Relaxed surfaces of NaLiHgSiS4 (I-4)

Miller indices refer to the conventional cell with roughly a = 6.2 Å, c = 9.0 Å. A slab's termination, or an adsorbate's site, needn't be the most stable one. Unless it was free, the lattice is the bulk crystal's, which may come from another functional.

A (001) slab (6 Hg, 6 Li, 6 Na, 24 S and 6 Si atoms), relaxed in r2SCAN+rVV10 with the first 20 atoms held:
48
Lattice="8.6237 0 0 0 8.6237 0 0 0 28.8684" pbc="T T F"
Hg 2.156 2.156 12.093
Li 6.468 2.156 12.093
Li 2.156 6.468 12.093
Hg 6.468 6.468 12.093
S 8.539 1.781 13.278
S 4.397 2.531 13.278
S 4.227 6.093 13.278
S 0.085 6.843 13.278
Si 0 0 14.434
Na 4.312 0 14.434
Na 0 4.312 14.434
Si 4.312 4.312 14.434
S 1.781 0.085 15.59
S 2.531 4.227 15.59
S 6.093 4.397 15.59
S 6.843 8.539 15.59
Li 2.156 2.156 16.776
Hg 6.468 2.156 16.776
Hg 2.156 6.468 16.776
Li 6.468 6.468 16.776
Hg 6.468 2.155 8.365
S 0.053 6.073 8.432
S 4.257 6.86 8.433
S 4.161 1.74 8.483
S 0.15 2.569 8.486
Li 6.467 6.467 9.037
Na 3.928 4.393 9.588
Si 8.607 4.411 9.641
Na 0.382 8.539 9.589
Si 4.327 8.523 9.641
S 6.223 0.028 10.703
S 6.712 4.283 10.703
S 1.621 4.391 11.015
S 2.69 8.545 11.014
S 4.222 1.746 17.926
S 0.075 2.573 17.928
S 8.545 6.106 18.046
S 4.425 6.844 17.972
Si 4.264 0.003 19.127
Na 0.363 0.119 19.13
Na 3.982 4.263 19.062
Si 0.108 4.281 19.234
S 6.17 0.182 20.275
S 6.772 4.148 20.273
Hg 6.481 6.457 20.397
S 1.687 4.277 20.503
S 2.739 8.573 20.523
Li 4.399 0.881 21.755

A (001) slab (10 Hg, 10 Li, 10 Na, 40 S and 10 Si atoms), relaxed in r2SCAN+rVV10 with the first 28 atoms held:
80
Lattice="8.6237 0 0 0 8.6237 0 0 0 38.234" pbc="T T F"
S 1.781 0.085 15.59
S 2.531 4.227 15.59
S 6.093 4.397 15.59
S 6.843 8.539 15.59
Li 2.156 2.156 16.776
Hg 6.468 2.156 16.776
Hg 2.156 6.468 16.776
Li 6.468 6.468 16.776
S 4.227 1.781 17.961
S 0.085 2.531 17.961
S 8.539 6.093 17.961
S 4.397 6.843 17.961
Na 0 0 19.117
Si 4.312 0 19.117
Si 0 4.312 19.117
Na 4.312 4.312 19.117
S 6.093 0.085 20.273
S 6.843 4.227 20.273
S 1.781 4.397 20.273
S 2.531 8.539 20.273
Hg 2.156 2.156 21.458
Li 6.468 2.156 21.458
Li 2.156 6.468 21.458
Hg 6.468 6.468 21.458
S 8.539 1.781 22.644
S 4.397 2.531 22.644
S 4.227 6.093 22.644
S 0.085 6.843 22.644
Hg 6.468 2.156 8.378
S 0.041 6.08 8.437
S 4.271 6.855 8.437
S 4.164 1.736 8.498
S 0.147 2.576 8.498
Li 6.468 6.468 9.131
Na 3.937 4.395 9.586
Si 8.594 4.422 9.647
Na 0.375 8.541 9.586
Si 4.341 8.513 9.646
S 6.709 4.315 10.72
S 6.226 8.621 10.72
S 1.621 4.396 11.012
S 2.69 8.54 11.012
Hg 2.156 2.156 12.031
Li 6.468 2.156 11.983
Li 2.156 6.468 12.065
Hg 6.468 6.468 12.265
S 8.523 1.778 13.261
S 4.412 2.534 13.261
S 4.213 6.095 13.298
S 0.098 6.84 13.298
Na 4.298 0.025 14.432
Si 8.618 0.02 14.434
Na 0.014 4.287 14.431
Si 4.318 4.292 14.434
Na 4.315 0 23.837
Na 0.026 4.302 23.772
Si 4.33 4.316 23.799
Si 8.614 8.622 23.8
S 6.121 4.39 24.928
S 1.772 0.071 24.965
S 2.553 4.234 24.982
S 6.845 8.541 24.953
Li 2.13 2.155 26.125
Li 6.532 6.448 26.09
Hg 6.517 2.173 26.179
Hg 2.058 6.453 26.16
S 4.233 1.749 27.254
S 0.092 2.57 27.337
S 4.427 6.845 27.253
S 8.517 6.098 27.465
Na 3.935 4.286 28.347
Si 4.265 8.606 28.43
Na 0.336 0.11 28.522
Si 0.096 4.272 28.65
S 6.153 0.175 29.605
S 6.752 4.14 29.669
Hg 6.435 6.451 29.767
S 2.74 8.542 29.826
S 1.692 4.27 29.899
Li 4.346 1.032 30.993
